Relaxed structures from a DFT study of the aqueous cleavage of the Ge-Ge bond of GeH2(GeH3)-GeH3 (a cluster model of germanium) by HF with acetic acid; 3 further explicit waters, its parts already together

They can include metastable forms and fragments. Learned potentials proposed many of the starting structures.

The reactants' complex (2 C, 1 F, 3 Ge, 19 H and 5 O atoms, singlet), relaxed in B3LYP-D4 in a continuum of water:
30
pbc="F F F"
Ge 2.651 0.338 0.395
Ge 1.186 0.771 -1.501
Ge 1.179 3.14 -2.065
F -1.557 -2.34 -2.186
C -0.962 2.277 1.688
C -1.34 0.849 1.435
O -0.504 -0.021 1.968
O -2.322 0.525 0.767
O -0.735 -2.612 1.483
O -2.794 -1.968 -0.162
O 0.712 -3.064 -0.758
H 2.368 1.323 1.546
H 4.124 0.52 -0.035
H 2.487 -1.099 0.931
H -0.25 0.303 -1.198
H 1.681 -0.044 -2.719
H 0.772 3.988 -0.842
H 2.586 3.593 -2.512
H 0.191 3.447 -3.212
H -2.114 -2.157 -1.329
H -0.177 2.547 0.961
H -0.543 2.403 2.696
H -1.825 2.936 1.535
H -0.697 -0.986 1.748
H -0.114 -2.837 0.738
H -0.508 -3.193 2.224
H -2.243 -2.443 0.503
H -2.681 -1.024 0.125
H 0.018 -2.779 -1.389
H 1.411 -2.395 -0.831

The products' complex (2 C, 1 F, 3 Ge, 19 H and 5 O atoms, singlet), relaxed in B3LYP-D4 in a continuum of water:
30
pbc="F F F"
Ge -1.645 -0.538 -3.22
Ge -2.316 -2.146 -1.512
Ge 2.83 0.798 2.513
F -2.798 -1.145 -0.044
C 2.564 0.427 -1.671
C 1.29 0.334 -0.882
O 0.548 1.42 -0.947
O 0.97 -0.662 -0.234
O -0.67 -1.328 1.903
O -1.73 1.435 0.278
O -1.108 1.168 2.955
H -2.298 -0.953 -4.55
H -0.116 -0.54 -3.367
H -2.144 0.855 -2.805
H -3.619 -2.92 -1.778
H -1.224 -3.052 -0.922
H 3.565 1.509 3.664
H 3.862 0.285 1.493
H 2.03 -0.388 3.076
H -0.934 0.221 2.724
H 3.136 -0.505 -1.592
H 3.163 1.269 -1.292
H 2.327 0.638 -2.725
H -0.33 1.348 -0.428
H 1.879 1.789 1.825
H -0.08 -1.051 1.166
H -2.178 0.581 0.121
H -1.565 1.449 1.252
H -1.879 1.149 3.542
H -1.528 -1.446 1.459
